Relaxed crystal structures

NiInGe (P4/nmm), relaxed in r2SCAN:
{"group": "P4/nmm", "origin": 2, "cell": {"a": 4.191, "c": 5.897}, "sites": [["Ni", "2c", 0.25, 0.25, 0.2886], ["In", "2a", 0.75, 0.25, 0], ["Ge", "2b", 0.75, 0.25, 0.5]]}

NiInGe (Cmce), relaxed in r2SCAN:
{"group": "Cmce", "cell": {"a": 11.573, "b": 5.936, "c": 5.927}, "sites": [["Ni", "8d", 0.1384, 0, 0], ["Ge", "8e", 0.25, 0.252, 0.25], ["In", "8f", 0, 0.3104, 0.1904]]}

NiInGe (R3m), relaxed in r2SCAN:
{"group": "R3m", "cell": {"a": 12.521, "c": 7.718}, "sites": [["Ni", "3a", 0, 0, 0], ["Ni", "9b", 0.1117, -0.1117, 0.2078], ["Ni", "9b", -0.1085, 0.1085, -0.2122], ["In", "18c", 0.0013, 0.2511, 0.4983], ["In", "3a", 0, 0, 0.3448], ["Ge", "3a", 0, 0, 0.6902], ["Ge", "9b", -0.1081, 0.1081, 0.1075], ["Ge", "9b", 0.1099, -0.1099, -0.1109]]}

NiInGe (C2/m), relaxed in r2SCAN:
{"group": "C2/m", "cell": {"a": 8.354, "b": 3.073, "c": 9.593, "beta": 118.65}, "sites": [["Ni", "4i", 0.1481, 0, 0.1293], ["Ge", "4i", 0.4136, 0, 0.1012], ["In", "4i", 0.1931, 0, 0.6171]]}

NiInGe (P21/m), relaxed in r2SCAN:
{"group": "P2_1/m", "cell": {"a": 5.522, "b": 3.312, "c": 17.341, "beta": 90.88}, "sites": [["Ge", "2e", 0.308, 0.75, 0.0265], ["Ni", "2e", 0.0072, 0.25, 0.065], ["Ni", "2e", 0.5056, 0.25, 0.1025], ["Ge", "2e", 0.8124, 0.75, 0.1402], ["Ge", "2e", 0.2019, 0.25, 0.199], ["Ni", "2e", 0.4988, 0.75, 0.2255], ["In", "2e", 0.7886, 0.25, 0.3043], ["In", "2e", 0.2771, 0.75, 0.36], ["In", "2e", 0.7568, 0.75, 0.4748]]}

NiInGe (P21/m), relaxed in r2SCAN:
{"group": "P2_1/m", "cell": {"a": 5.125, "b": 3.594, "c": 23.636, "beta": 94.65}, "sites": [["Ni", "2e", 0.0244, 0.25, 0.0489], ["Ni", "2e", 0.4391, 0.25, 0.8248], ["Ni", "2e", 0.5344, 0.25, 0.0738], ["Ni", "2e", 0.9387, 0.25, 0.8078], ["In", "2e", 0.176, 0.25, 0.463], ["In", "2e", 0.4085, 0.25, 0.5903], ["In", "2e", 0.6009, 0.25, 0.7178], ["In", "2e", 0.9665, 0.25, 0.3389], ["Ge", "2e", 0.1624, 0.25, 0.9002], ["Ge", "2e", 0.2563, 0.25, 0.1472], ["Ge", "2e", 0.6863, 0.25, 0.9769], ["Ge", "2e", 0.7997, 0.25, 0.224]]}

NiInGe (Cmce), relaxed in r2SCAN:
{"group": "Cmce", "cell": {"a": 23.375, "b": 5.896, "c": 5.894}, "sites": [["Ni", "8d", 0.051, 0, 0], ["Ni", "8d", 0.3033, 0, 0], ["In", "16g", 0.123, 0.2504, 0.2495], ["Ge", "8e", 0.25, 0.2494, 0.25], ["Ge", "8f", 0, 0.3453, 0.1545]]}

NiInGe (P21/m), relaxed in r2SCAN:
{"group": "P2_1/m", "cell": {"a": 5.298, "b": 3.443, "c": 70.527, "beta": 89.95}, "sites": [["Ge", "2e", 0.3095, 0.75, 0.0071], ["Ni", "2e", 0.0048, 0.25, 0.0159], ["Ni", "2e", 0.5048, 0.25, 0.0253], ["Ge", "2e", 0.8091, 0.75, 0.0342], ["Ge", "2e", 0.1901, 0.25, 0.0483], ["Ni", "2e", 0.4944, 0.75, 0.0572], ["Ni", "2e", -0.0057, 0.75, 0.0666], ["Ge", "2e", 0.6896, 0.25, 0.0754], ["Ge", "2e", 0.3083, 0.75, 0.0896], ["Ni", "2e", 0.0039, 0.25, 0.0984], ["Ni", "2e", 0.5039, 0.25, 0.1079], ["Ge", "2e", 0.8084, 0.75, 0.1167], ["Ge", "2e", 0.1897, 0.25, 0.1309], ["Ni", "2e", 0.4937, 0.75, 0.1397], ["Ni", "2e", -0.0063, 0.75, 0.149], ["Ge", "2e", 0.6892, 0.25, 0.158], ["Ge", "2e", 0.3063, 0.75, 0.1722], ["Ni", "2e", 0.0031, 0.25, 0.1808], ["Ni", "2e", 0.5045, 0.25, 0.1903], ["Ge", "2e", 0.8041, 0.75, 0.1992], ["Ge", "2e", 0.1968, 0.25, 0.2138], ["Ni", "2e", 0.4972, 0.75, 0.2232], ["Ni", "2e", -0.0185, 0.75, 0.2303], ["Ge", "2e", 0.715, 0.25, 0.2424], ["In", "2e", 0.2808, 0.75, 0.2581], ["In", "2e", 0.6788, 0.25, 0.2838], ["In", "2e", 0.1416, 0.75, 0.2984], ["In", "2e", 0.4993, 0.25, 0.3261], ["In", "2e", 0.9635, 0.75, 0.3393], ["In", "2e", 0.3108, 0.25, 0.3682], ["In", "2e", 0.7807, 0.75, 0.3808], ["In", "2e", 0.1263, 0.25, 0.4102], ["In", "2e", 0.5977, 0.75, 0.4223], ["In", "2e", 0.9422, 0.25, 0.4522], ["In", "2e", 0.4163, 0.75, 0.464], ["In", "2e", 0.7629, 0.25, 0.4941]]}

NiInGe (I41/acd), relaxed in r2SCAN:
{"group": "I4_1/acd", "origin": 2, "cell": {"a": 5.876, "c": 23.104}, "sites": [["Ni", "16d", 0, 0.25, 0.3234], ["In", "16e", 0.2516, 0, 0.25], ["Ge", "16f", 0.1548, 0.4048, 0.125]]}

NiInGe (P4/mbm), relaxed in r2SCAN:
{"group": "P4/mbm", "cell": {"a": 6.042, "c": 5.348}, "sites": [["Ni", "4e", 0, 0, 0.2227], ["Ge", "4g", 0.1535, 0.6535, 0], ["In", "4h", 0.3161, 0.8161, 0.5]]}

NiInGe (F-43m), relaxed in r2SCAN:
{"group": "F-43m", "cell": {"a": 5.929}, "sites": [["Ni", "4c", 0.25, 0.25, 0.25], ["In", "4a", 0, 0, 0], ["Ge", "4b", 0.5, 0.5, 0.5]]}

NiInGe (Pnma), relaxed in r2SCAN:
{"group": "Pnma", "cell": {"a": 8.156, "b": 4.122, "c": 6.003}, "sites": [["In", "4c", -0.0997, 0.25, 0.6805], ["Ni", "4c", 0.1099, 0.25, 0.013], ["Ge", "4c", 0.351, 0.25, 0.2813]]}

NiInGe (Pbcm), relaxed in r2SCAN:
{"group": "Pbcm", "cell": {"a": 5.924, "b": 8.213, "c": 4.23}, "sites": [["Ni", "4d", 0.2099, 0.142, 0.25], ["In", "4d", 0.4819, 0.8756, 0.25], ["Ge", "4d", 0.0168, 0.8819, 0.25]]}
